Relaxed crystal structures

AuOCl (R-3), relaxed in PBE:
{"group": "R-3", "cell": {"a": 13.901, "c": 6.563}, "sites": [["Au", "18f", 0.0597, 0.4699, 0.1718], ["O", "18f", 0.0124, 0.5854, 0.1166], ["Cl", "18f", 0.0676, 0.1815, 0.7959]]}

Rb3OCl (Pnma), relaxed in PBE:
{"group": "Pnma", "cell": {"a": 7.864, "b": 10.897, "c": 7.645}, "sites": [["O", "4b", 0, 0, 0.5], ["Cl", "4c", 0.0543, 0.25, 0.9846], ["Rb", "4c", 0.4711, 0.25, 0.0847], ["Rb", "8d", 0.2932, 0.0448, 0.7062]]}

RuOCl2 (Cmmm), relaxed in PBE:
{"group": "Cmmm", "cell": {"a": 3.575, "b": 14.013, "c": 3.675}, "sites": [["Ru", "2a", 0, 0, 0], ["O", "2d", 0, 0, 0.5], ["Cl", "4i", 0, 0.3849, 0]]}

RhReO2Cl4 (C2/m), relaxed in PBE:
{"group": "C2/m", "cell": {"a": 7.205, "b": 7.534, "c": 7.143, "beta": 104.43}, "sites": [["Re", "2a", 0, 0, 0], ["Rh", "2b", 0, 0.5, 0], ["O", "4g", 0, 0.2367, 0], ["Cl", "4i", 0.3127, 0, 0.2294], ["Cl", "4i", 0.8007, 0, 0.2295]]}
